Relaxed structures from a DFT study of an O vacancy near the interface of amorphous Al2O3 on amorphous InGaZn4O7

They can include metastable forms and reference structures, such as a clean host or a free molecule. Learned potentials proposed many of the starting structures, and made any amorphous part.

A periodic cell (Al52Ga11In11O154Zn44, charge +2), relaxed in r2SCAN:
272
Lattice="11 0 0 0 11 0 0 0 25.5228" pbc="T T T"
Zn 0.473 1.31 0.011
Zn 3.542 4.339 0.04
O 5.43 3.753 0.156
Zn 2.202 6.609 0.218
O 8.537 7.708 0.189
Al 10.554 4.556 0.339
Ga 6.585 0.471 0.468
Zn 10.497 7.861 0.475
Zn 5.067 8.708 0.461
O 7 9.717 0.624
In 7.469 5.772 0.691
O 3.279 9.399 0.991
Zn 8.456 2.345 1.337
O 3.798 1.592 1.374
O 5.941 7.203 1.426
O 2.983 5.506 1.498
O 10.32 1.406 1.693
O 6.722 1.356 2.099
O 7.639 3.914 2.112
O 10.764 4.406 2.122
O 0.79 7.442 2.122
In 7.775 8.395 2.109
Ga 3.378 0.042 2.233
In 5.361 3.015 2.26
Zn 4.485 6.419 2.413
O 8.592 6.508 2.549
Zn 1.298 5.576 2.581
Zn 2.208 8.625 2.724
Zn 10.806 10.773 2.676
O 9.598 9.288 2.937
Zn 10.744 2.651 3.041
O 1.724 10.55 2.96
O 4.955 4.82 3.392
O 4.621 10.618 3.495
Zn 10.467 7.618 3.615
O 3.761 7.77 3.641
Zn 6.474 0.271 3.659
In 8.802 4.79 3.674
O 7.073 9.384 3.75
O 4.37 2.305 4.104
O 1.918 5.371 4.44
Zn 5.249 8.85 4.434
Ga 8.77 10.001 4.593
O 10.353 0.188 4.708
O 10.187 3.313 4.721
In 3.424 3.932 4.874
Zn 5.82 5.742 4.87
O 0.952 8.319 4.857
O 9.881 6.241 5.035
Zn 2.614 7.242 5.144
O 7.705 0.458 5.223
Zn 1.065 10.31 5.213
Zn 4.28 0.673 5.256
O 7.557 4.882 5.368
O 6.448 7.364 5.621
In 0.335 4.813 5.776
O 9.062 8.672 5.82
O 2.528 0.321 5.998
Zn 9.488 1.53 5.951
Ga 8.218 6.936 5.997
O 5 9.831 6.112
O 4.801 4.658 6.201
In 6.554 3.308 6.433
O 1.901 3.582 6.579
In 10.842 8.003 6.724
O 5.402 1.537 6.8
O 3.369 7.717 6.825
Zn 6.596 10.883 6.795
Zn 1.651 1.605 7.053
O 8.262 2.363 7.241
Zn 3.084 9.698 7.22
Zn 5.484 8.243 7.263
O 0.649 6.168 7.406
O 0.937 9.608 7.351
O 10.81 1.507 7.549
O 8.861 6.972 7.783
Zn 4.787 5.194 8.08
Zn 2.442 6.844 8.235
O 6.785 9.646 8.298
O 6.315 4.053 8.401
Zn 4.374 1.236 8.451
Ga 2.071 3.853 8.484
Zn 9.851 2.861 8.598
O 5.71 6.823 8.557
Zn 0.164 10.854 8.611
O 2.67 2.134 8.811
Zn 7.158 2.383 8.945
O 3.947 10.364 8.857
Zn 7.393 5.665 8.973
Zn 10.319 5.744 8.982
O 3.164 5.162 9.112
In 8.341 8.604 9.229
O 8.881 4.468 9.349
O 0.489 4.004 9.38
O 9.631 10.176 9.642
O 2.42 7.772 9.849
O 5.763 1.405 9.902
Zn 5.739 10.275 10.03
O 8.716 2.059 10.138
O 1.239 0.016 10.233
O 10.521 7.168 10.257
Zn 5.583 7.316 10.425
O 7.6 7.097 10.451
In 2.918 9.658 10.63
Ga 8.673 0.361 10.82
In 2.219 1.741 10.952
Ga 1.155 7.301 11.073
Ga 8.505 3.699 11.166
O 4.824 8.89 11.231
O 7.327 10.22 11.195
Zn 3.514 5.143 11.25
Ga 5.455 2.495 11.371
O 3.758 3.22 11.436
O 6.673 3.913 11.352
Zn 0.484 4.421 11.379
Zn 10.89 10.032 11.428
O 3.571 0.354 11.757
O 9.684 4.973 11.847
Zn 9.066 6.966 11.752
O 4.992 6.17 11.945
O 1.76 5.796 12.047
O 1.278 8.855 12.044
O 0.764 2.671 12.13
O 9.825 0.414 12.228
O 9.457 8.666 12.638
Zn 6.51 5.321 12.785
O 8.505 2.661 12.901
Zn 4.755 7.881 12.981
Zn 7.778 9.574 13.005
O 5.7 1.619 13.081
Ga 10.236 2.003 13.141
Al 4.171 0.548 13.379
O 8.043 6.239 13.616
Zn 0.058 8.605 13.691
Zn 9.719 5.311 13.814
O 3.047 7.551 13.893
Ga 7.137 2.433 14.11
Zn 4.339 3.284 14.086
Al 2.042 6.096 14.053
O 6.374 8.327 14.091
O 3.235 1.692 14.225
Zn 1.606 2.715 14.157
O 2.748 4.449 14.242
O 0.259 6.692 14.24
O 6.191 4.078 14.333
O 4.255 10.001 14.303
O 0.256 1.268 14.424
O 10.579 3.744 14.383
O 7.232 10.638 14.582
O 1.26 9.646 14.833
Al 2.882 8.951 14.945
Al 7.598 7.32 14.974
Al 5.803 9.77 15.24
Al 0.389 0.014 15.562
O 7.784 1.893 15.768
O 9.059 7.849 15.848
Al 8.136 0.188 15.967
O 4.364 5.711 16.031
O 1.849 6.037 16.015
O 9.73 10.447 15.961
Al 10.764 3.781 16.112
Al 5.899 4.78 16.066
Al 0.203 6.731 16.075
O 4.581 3.251 16.171
Al 2.978 4.444 16.168
O 1.504 3.267 16.276
O 6.875 6.363 16.25
O 5.322 0.173 16.544
O 10.096 5.432 16.572
O 3.195 8.47 16.604
O 6.332 8.892 16.693
O 7.369 4.143 16.988
Al 9.746 8.989 16.973
O 0.934 0.526 17.074
Al 4.823 1.784 17.126
O 0.347 8.222 17.081
O 9.843 2.86 17.227
Al 3.489 6.52 17.413
Al 7.935 2.533 17.534
Al 8.499 5.405 17.499
Al 1.613 2.005 17.551
O 7.724 10.998 17.713
Al 6.405 7.469 17.811
Al 1.935 8.716 17.845
O 3.278 1.549 17.984
O 3.064 4.749 17.952
Al 6.056 10.243 17.964
O 6.141 2.325 18.247
O 5.003 6.575 18.457
O 7.753 6.606 18.595
O 2.409 7.243 18.638
O 9.482 9.431 18.681
O 1.068 2.958 18.943
O 2.202 10.073 18.916
O 8.776 1.888 19.086
Al 10.163 3.086 19.068
O 9.137 4.581 19.056
O 5.989 8.829 19.088
Al 8.913 0.126 19.224
O 5.068 0.121 19.329
Al 3.311 0.379 19.328
Al 2.477 4.21 19.492
Al 5.679 3.066 19.767
O 3.869 3.092 20.142
O 6.412 4.656 20.082
O 1.109 5.342 20.076
Al 8.167 5.616 20.136
Al 5.167 5.912 20.086
Al 10.003 8.496 20.072
O 0.725 8.432 20.214
O 10.679 0.248 20.307
Al 2.007 7.003 20.347
O 9.361 6.965 20.475
Al 1.191 10.157 20.501
Al 5.025 8.613 20.559
O 7.741 10.806 20.557
O 3.538 5.578 20.657
Al 6.081 0.31 20.844
O 2.49 0.412 20.931
O 10.439 3.069 20.918
O 3.308 8.312 20.998
O 5.776 2.006 21.21
O 5.842 7.134 21.204
Al 0.498 4.38 21.378
Al 10.657 1.472 21.639
O 9.485 9.16 21.66
O 5.279 9.96 21.659
Al 4.13 2.61 21.886
O 8.333 5.542 22.023
O 2.108 3.809 22.061
O 1.796 6.7 22.188
Al 9.009 7.295 22.185
Al 8.39 10.464 22.227
O 9.176 1.123 22.52
Al 3.239 5.338 22.509
O 0.932 10.042 22.473
Al 2.235 0.332 22.756
Al 2.985 8.056 22.781
O 0.933 1.678 22.904
O 4.626 4.055 22.851
O 6.822 0.244 23.007
O 3.803 1.264 23.042
O 10.745 4.793 22.963
O 7.616 7.889 23.04
Al 5.962 7.154 23.096
O 4.196 6.785 23.177
Al 8.873 4.556 23.333
O 10.407 7.496 23.31
O 7.481 3.346 23.374
Al 10.585 9.303 23.44
Al 5.117 10.384 23.399
Al 7.83 1.63 23.523
O 3.317 9.765 23.48
Al 0.727 6.324 23.626
Al 1.456 3.328 23.74
O 8.945 9.93 23.926
Al 5.976 4.162 23.997
O 2.2 5.155 24.112
O 6.479 5.813 24.246
O 5.756 8.778 24.157
O 2.044 7.865 24.393
Al 7.691 8.845 24.576
O 2.773 2.834 24.802
O 5.054 0.308 25.005
O 2.072 0.361 24.99
Al 2.123 9.56 25.029
Al 3.599 1.359 25.068
O 0.202 3.15 25.063
O 8.957 4.706 25.125
O 0.286 9.488 25.179
O 7.944 1.457 25.255
O 0.252 6.1 25.413

A periodic cell (Al52Ga11In11O154Zn44, charge +2), relaxed in r2SCAN:
272
Lattice="11 0 0 0 11 0 0 0 25.5228" pbc="T T T"
Zn 3.519 4.408 0.009
Zn 0.546 1.327 0.138
O 5.498 3.928 0.08
O 8.512 7.668 0.203
Al 10.653 4.582 0.334
Zn 10.492 7.885 0.333
Zn 2.245 6.974 0.402
Zn 5.116 8.562 0.397
Ga 6.649 0.46 0.508
In 7.458 5.745 0.493
O 6.996 9.684 0.626
O 3.249 8.836 0.783
Zn 8.632 2.332 1.383
O 2.961 5.58 1.464
O 6.013 7.081 1.5
O 3.951 1.863 1.641
O 10.426 1.551 1.801
O 7.74 4.071 1.897
O 6.84 1.388 2.129
In 5.692 3.185 2.08
O 10.771 4.495 2.137
O 0.953 7.647 2.1
In 7.772 8.379 2.142
Zn 4.445 6.38 2.454
Zn 1.282 5.716 2.581
Zn 2.462 8.899 2.601
Zn 10.873 10.933 2.792
O 8.903 6.738 2.859
O 9.535 9.504 2.886
Ga 3.061 1.133 3.094
Zn 0.241 2.805 3.131
O 1.862 10.69 3.124
O 4.694 4.569 3.313
Zn 10.488 7.79 3.442
In 8.862 4.783 3.651
O 3.828 7.835 3.682
O 6.907 9.513 3.66
Zn 6.362 0.423 3.77
O 2.043 2.528 3.772
O 4.586 1.095 4.138
O 1.761 5.532 4.515
Ga 8.727 10.112 4.53
O 7.19 3.899 4.608
Zn 5.462 8.518 4.595
O 10.178 3.337 4.732
Zn 5.853 5.302 4.717
O 10.341 0.225 4.763
In 3.154 3.93 4.796
O 0.732 8.294 4.921
Zn 2.504 7.36 5.094
O 7.706 0.522 5.254
O 6.474 6.956 5.318
Zn 0.934 10.257 5.31
O 9.523 6.006 5.427
Zn 4.287 0.268 5.832
O 8.915 8.777 5.785
Zn 9.501 1.667 5.888
In 0.223 4.801 5.87
Ga 8.11 7.118 6.026
O 4.685 4.391 6.088
O 5.333 9.67 6.115
O 2.424 0.141 6.213
In 6.528 3.05 6.353
O 1.833 3.609 6.66
O 3.174 7.828 6.843
In 10.644 7.915 6.751
Zn 6.839 10.839 6.901
O 5.45 1.372 7.026
Zn 1.626 1.649 7.015
O 8.248 2.28 7.307
O 0.588 9.58 7.446
O 0.57 6.162 7.498
O 10.804 1.569 7.567
Zn 2.528 9.574 7.557
Zn 5.128 8.599 7.725
O 8.716 7.139 7.832
Zn 4.808 5.22 7.882
O 6.382 4.139 8.214
Zn 2.393 6.751 8.222
Ga 2.096 3.817 8.537
O 5.606 6.892 8.506
O 6.776 9.766 8.52
Zn 4.332 1.103 8.594
Zn 9.796 2.874 8.597
Zn 0.028 10.969 8.671
O 2.675 2.083 8.842
O 3.926 10.155 8.793
Zn 7.411 5.728 8.894
Zn 7.091 2.46 8.963
O 3.236 5.136 9.064
Zn 10.373 5.705 9.091
O 8.884 4.5 9.34
In 8.332 8.65 9.35
O 0.533 3.987 9.47
O 2.372 7.768 9.812
O 9.589 10.235 9.762
O 5.75 1.413 9.963
O 8.674 2.095 10.157
O 1.265 10.986 10.215
O 10.48 7.196 10.292
Zn 5.789 10.336 10.256
Zn 5.554 7.251 10.417
O 7.561 7.078 10.471
In 2.921 9.609 10.693
Ga 8.665 0.444 10.936
In 2.205 1.721 10.978
Ga 1.133 7.302 11.073
Ga 8.503 3.722 11.171
Zn 3.514 5.137 11.22
O 4.841 8.867 11.237
O 6.663 3.936 11.318
Ga 5.446 2.522 11.411
O 3.741 3.219 11.445
Zn 0.511 4.403 11.446
Zn 10.886 10.033 11.443
O 7.341 10.309 11.383
O 3.614 0.337 11.74
Zn 9.038 6.963 11.786
O 9.697 4.97 11.855
O 1.775 5.808 12.038
O 4.979 6.159 11.959
O 1.292 8.854 12.049
O 0.796 2.66 12.189
O 9.893 0.454 12.272
O 9.493 8.671 12.649
Zn 6.51 5.32 12.785
O 8.493 2.65 12.889
Zn 4.795 7.867 13.007
O 5.707 1.63 13.098
Zn 7.851 9.574 13.104
Ga 10.241 2.042 13.206
Al 4.201 0.533 13.379
O 8.048 6.251 13.602
Zn 0.087 8.604 13.712
Zn 9.722 5.324 13.827
O 3.062 7.552 13.876
Al 2.065 6.09 14.048
Ga 7.154 2.432 14.127
Zn 4.355 3.276 14.093
O 6.4 8.338 14.1
O 3.256 1.665 14.222
Zn 1.639 2.683 14.17
O 2.757 4.432 14.221
O 0.272 6.682 14.222
O 6.217 4.08 14.326
O 4.284 9.99 14.301
O 10.538 3.734 14.389
O 0.256 1.287 14.487
O 7.247 10.664 14.607
O 1.292 9.654 14.836
Al 2.909 8.943 14.941
Al 7.609 7.317 14.983
Al 5.829 9.777 15.258
Al 0.4 0.002 15.587
O 7.832 1.901 15.768
O 9.094 7.813 15.835
Al 8.168 0.194 15.987
O 4.37 5.692 15.997
O 1.86 6.022 15.985
O 9.742 10.414 15.951
O 4.612 3.241 16.148
Al 10.778 3.756 16.114
Al 5.923 4.783 16.063
Al 0.216 6.718 16.059
Al 2.987 4.436 16.151
O 6.843 6.375 16.224
O 1.519 3.252 16.259
O 5.348 0.159 16.545
O 10.134 5.411 16.573
O 3.23 8.435 16.585
O 6.422 8.906 16.691
O 7.415 4.155 16.981
Al 9.757 8.962 16.976
O 0.916 0.521 17.105
Al 4.855 1.78 17.107
O 0.367 8.205 17.06
O 9.867 2.853 17.25
Al 3.53 6.498 17.396
Al 1.627 1.995 17.544
Al 7.97 2.531 17.54
Al 8.573 5.37 17.532
O 7.756 0.033 17.727
Al 6.444 7.462 17.793
Al 1.958 8.668 17.82
O 3.3 1.532 17.93
O 3.088 4.731 17.925
Al 6.103 10.248 17.972
O 6.177 2.332 18.207
O 5.045 6.554 18.42
O 7.805 6.602 18.56
O 2.438 7.205 18.614
O 9.486 9.429 18.672
O 1.103 2.942 18.934
O 2.244 10.034 18.852
O 8.79 1.906 19.114
Al 10.205 3.07 19.105
O 9.192 4.579 19.087
O 5.993 8.822 19.066
Al 8.952 0.142 19.248
O 5.1 0.127 19.319
Al 3.342 0.352 19.254
Al 2.52 4.19 19.476
Al 5.747 3.086 19.726
O 3.941 3.09 20.084
O 6.462 4.683 20.053
O 1.138 5.299 20.056
Al 8.195 5.622 20.139
Al 5.197 5.922 20.061
O 0.735 8.409 20.149
Al 10.009 8.507 20.072
O 10.684 0.243 20.272
Al 2.02 6.967 20.319
Al 1.2 10.14 20.419
O 9.342 6.997 20.474
Al 5.034 8.644 20.549
O 3.571 5.574 20.618
O 7.767 10.792 20.569
Al 6.11 0.328 20.848
O 2.46 0.431 20.8
O 10.519 3.024 20.952
O 3.308 8.338 20.971
O 5.888 2.045 21.155
O 5.856 7.157 21.166
Al 0.576 4.354 21.399
Al 10.736 1.42 21.672
O 9.541 9.18 21.672
O 5.307 9.971 21.664
Al 4.216 2.603 21.823
O 2.187 3.743 22.027
O 8.385 5.526 22.011
O 1.828 6.642 22.134
Al 9.037 7.273 22.198
Al 8.399 10.458 22.245
O 0.971 10.048 22.37
O 9.24 1.098 22.549
Al 3.28 5.332 22.479
Al 2.347 0.306 22.591
Al 2.969 8.064 22.741
O 3.952 1.139 22.806
O 4.688 4.065 22.762
O 1.053 1.603 22.95
O 6.84 0.291 23.024
O 10.816 4.792 22.956
Al 5.962 7.224 23.035
O 7.636 7.92 23.003
O 4.206 6.822 23.141
Al 8.989 4.531 23.286
O 10.432 7.475 23.312
O 7.556 3.351 23.368
Al 10.615 9.303 23.36
Al 5.072 10.549 23.388
O 3.27 9.826 23.495
Al 7.895 1.635 23.554
Al 0.835 6.343 23.66
Al 1.62 3.266 23.754
Al 6.026 4.19 23.893
O 8.957 9.913 23.93
O 2.272 5.087 24.073
O 6.5 5.856 24.118
O 5.766 8.836 24.116
O 1.953 7.844 24.244
Al 7.685 8.854 24.561
O 2.995 2.738 24.749
Al 2.132 9.549 25.004
O 5.054 0.392 25.092
O 0.378 3.166 25.107
O 9.076 4.739 25.058
O 0.299 9.52 25.086
O 7.996 1.468 25.29
O 0.35 6.141 25.45
O 2.163 0.299 25.493
Al 3.603 1.329 25.51

A periodic cell (Al52Ga11In11O154Zn44, charge +1, net moment 1 μB), relaxed in r2SCAN:
272
Lattice="11 0 0 0 11 0 0 0 25.5228" pbc="T T T"
Zn 0.472 1.309 0.075
Zn 3.616 4.364 0.091
O 5.519 3.808 0.18
Zn 2.191 6.637 0.233
O 8.564 7.743 0.176
Al 10.614 4.561 0.309
Zn 10.523 7.91 0.447
Zn 5.092 8.722 0.441
Ga 6.661 0.496 0.455
O 7.019 9.732 0.585
In 7.529 5.805 0.676
O 3.353 9.431 1.06
Zn 8.564 2.309 1.367
O 5.971 7.214 1.414
O 3.004 5.538 1.488
O 3.889 1.672 1.631
O 10.371 1.44 1.741
O 6.872 1.32 2.086
O 7.736 3.928 2.094
O 10.823 4.429 2.084
O 0.817 7.46 2.07
In 7.767 8.43 2.113
Ga 3.382 0.032 2.342
In 5.661 3.089 2.314
Zn 4.501 6.451 2.414
O 8.62 6.537 2.541
Zn 1.34 5.59 2.609
Zn 10.787 10.797 2.742
Zn 2.189 8.622 2.819
O 9.598 9.283 2.933
O 1.711 10.556 3.007
Zn 10.908 2.713 3.059
O 4.924 4.803 3.346
Zn 10.466 7.597 3.557
In 8.843 4.814 3.688
O 3.799 7.796 3.654
O 7.045 9.502 3.699
O 4.583 10.734 3.662
Zn 6.449 0.503 3.812
O 5.506 2.347 4.402
O 1.947 5.407 4.453
Zn 5.279 8.909 4.454
Ga 8.73 9.965 4.606
O 10.336 0.15 4.731
O 10.187 3.337 4.694
In 3.425 3.745 4.701
O 1.001 8.329 4.79
Zn 5.724 5.742 4.893
O 9.946 6.247 5.014
Zn 2.663 7.179 5.151
Zn 1.085 10.322 5.22
O 7.545 4.996 5.342
O 7.73 0.37 5.376
Zn 4.346 0.662 5.442
O 6.379 7.389 5.589
In 0.373 4.803 5.764
O 9.018 8.597 5.799
O 2.531 0.351 6.038
Zn 9.446 1.479 5.968
Ga 8.149 6.861 5.969
O 4.658 4.618 6.108
In 6.46 3.202 6.215
O 4.972 9.786 6.187
In 10.848 7.968 6.608
O 1.811 3.565 6.665
O 3.322 7.695 6.852
Zn 6.589 10.796 6.894
O 5.403 1.441 6.995
Zn 1.575 1.615 7.051
O 8.231 2.446 7.148
Zn 5.426 8.169 7.274
O 0.896 9.588 7.312
Zn 3.046 9.668 7.25
O 0.604 6.178 7.418
O 10.744 1.461 7.579
O 8.754 6.88 7.764
Zn 4.702 5.098 7.996
O 6.264 4.011 8.229
Zn 2.397 6.799 8.247
O 6.748 9.549 8.37
Zn 4.277 1.194 8.546
Zn 9.752 2.858 8.548
Ga 1.995 3.829 8.528
O 5.616 6.733 8.547
Zn 0.122 10.806 8.609
Zn 7.045 2.344 8.812
O 2.589 2.108 8.875
Zn 7.313 5.608 8.875
Zn 10.249 5.73 8.947
O 3.89 10.309 8.906
O 3.13 5.118 9.134
In 8.351 8.506 9.201
O 8.811 4.456 9.341
O 0.407 4.008 9.402
O 9.569 10.133 9.639
O 5.723 1.379 9.925
O 2.354 7.734 9.859
Zn 5.704 10.219 10.05
O 8.605 2.033 10.072
O 10.438 7.157 10.244
O 1.19 10.962 10.241
O 7.537 7.052 10.441
Zn 5.532 7.262 10.405
In 2.867 9.607 10.662
Ga 8.604 0.351 10.785
In 2.165 1.692 10.976
Ga 8.445 3.675 11.11
Ga 1.077 7.268 11.064
Zn 3.471 5.106 11.234
O 4.78 8.836 11.237
O 6.62 3.899 11.338
O 7.252 10.259 11.252
Ga 5.424 2.47 11.374
Zn 0.422 4.399 11.371
Zn 10.816 9.986 11.407
O 3.72 3.183 11.493
Zn 8.992 6.941 11.749
O 3.505 0.308 11.799
O 9.621 4.943 11.836
O 1.705 5.772 12.044
O 4.943 6.133 11.952
O 1.21 8.815 12.048
O 0.731 2.657 12.141
O 9.784 0.409 12.179
O 9.414 8.644 12.644
Zn 6.481 5.302 12.764
O 8.468 2.641 12.876
Zn 4.737 7.845 12.977
Zn 7.75 9.575 13.002
O 5.654 1.612 13.106
Ga 10.195 1.975 13.117
Al 4.128 0.535 13.404
O 8.01 6.224 13.612
Zn 0.022 8.593 13.694
Zn 9.68 5.282 13.792
O 3.015 7.534 13.878
Zn 4.31 3.272 14.049
Al 2.005 6.079 14.021
Ga 7.115 2.423 14.097
Zn 1.573 2.702 14.145
O 6.346 8.316 14.098
O 2.728 4.44 14.228
O 0.224 6.676 14.227
O 3.199 1.675 14.267
O 6.18 4.07 14.325
O 4.231 9.986 14.323
O 0.218 1.246 14.404
O 10.546 3.729 14.383
O 7.218 10.629 14.587
O 1.243 9.627 14.846
Al 2.864 8.923 14.941
Al 7.58 7.312 14.965
Al 5.79 9.758 15.237
Al 0.378 0.01 15.558
O 7.791 1.89 15.752
O 9.048 7.837 15.837
Al 8.132 0.183 15.96
Al 5.89 4.776 16.05
O 4.354 5.711 16.019
O 1.824 6.021 15.994
O 9.722 10.433 15.956
Al 10.75 3.78 16.105
Al 2.962 4.451 16.146
Al 0.183 6.717 16.055
O 4.574 3.257 16.151
O 6.855 6.365 16.247
O 1.49 3.272 16.263
O 5.316 0.169 16.538
O 10.086 5.424 16.575
O 3.187 8.423 16.594
O 6.34 8.896 16.695
O 7.376 4.147 16.98
Al 9.736 8.974 16.964
O 0.908 0.551 17.068
Al 4.82 1.789 17.095
O 0.333 8.194 17.079
O 9.842 2.861 17.234
Al 3.503 6.513 17.413
Al 1.606 2.021 17.539
Al 7.944 2.53 17.514
Al 8.504 5.4 17.506
O 7.726 0.011 17.709
Al 6.408 7.47 17.805
Al 1.925 8.668 17.832
O 3.061 4.747 17.94
O 3.275 1.558 17.954
Al 6.062 10.249 17.957
O 6.146 2.332 18.205
O 5.015 6.567 18.452
O 7.771 6.623 18.584
O 2.43 7.226 18.652
O 9.479 9.434 18.668
O 1.075 2.973 18.936
O 2.207 10.05 18.854
O 8.768 1.901 19.087
Al 10.167 3.086 19.08
O 9.147 4.588 19.072
O 5.976 8.835 19.085
Al 8.928 0.139 19.22
O 5.073 0.137 19.308
Al 3.315 0.357 19.257
Al 2.486 4.218 19.49
Al 5.717 3.105 19.712
O 3.917 3.131 20.129
O 6.432 4.694 20.062
O 1.125 5.346 20.099
Al 8.174 5.638 20.138
Al 5.175 5.939 20.095
Al 10.005 8.502 20.057
O 0.729 8.427 20.179
O 10.68 0.256 20.269
Al 2.027 7.009 20.368
Al 1.186 10.154 20.44
O 9.368 6.979 20.474
O 7.753 10.81 20.549
Al 5.029 8.648 20.575
O 3.546 5.61 20.67
Al 6.098 0.339 20.814
O 2.461 0.423 20.822
O 10.483 3.044 20.93
O 3.309 8.353 21.026
O 5.883 2.056 21.143
O 5.845 7.167 21.206
Al 0.515 4.374 21.395
Al 10.725 1.445 21.648
O 9.497 9.18 21.641
O 5.293 10.005 21.653
Al 4.262 2.627 21.851
O 8.316 5.582 22.02
O 2.121 3.827 22.071
O 1.813 6.731 22.219
Al 9.018 7.327 22.183
Al 8.399 10.483 22.221
O 0.95 10.071 22.398
O 9.227 1.127 22.513
Al 3.262 5.355 22.525
Al 2.333 0.326 22.618
O 3.927 1.192 22.841
O 4.679 4.082 22.832
Al 2.994 8.095 22.823
O 1.039 1.639 22.92
O 10.718 4.844 22.932
O 6.845 0.301 23.005
O 7.621 7.935 23.031
Al 5.966 7.206 23.1
O 4.209 6.811 23.185
Al 8.879 4.595 23.321
O 10.432 7.53 23.296
O 7.509 3.371 23.361
Al 10.622 9.339 23.408
Al 5.085 10.547 23.377
Al 7.885 1.662 23.515
O 3.278 9.866 23.504
Al 0.715 6.306 23.608
Al 1.601 3.28 23.758
O 8.97 9.95 23.907
Al 6.014 4.194 24.003
O 2.229 5.141 24.123
O 5.734 8.856 24.124
O 6.516 5.853 24.233
O 2.123 7.935 24.45
Al 7.705 8.884 24.565
O 2.987 2.821 24.75
O 5.076 0.433 25.037
O 0.33 3.159 25.058
O 9.005 4.705 25.112
O 0.32 9.552 25.133
Al 2.166 9.628 25.104
O 8.029 1.481 25.239
O 2.139 0.414 25.337
Al 3.63 1.39 25.401
O 0.26 6.127 25.378
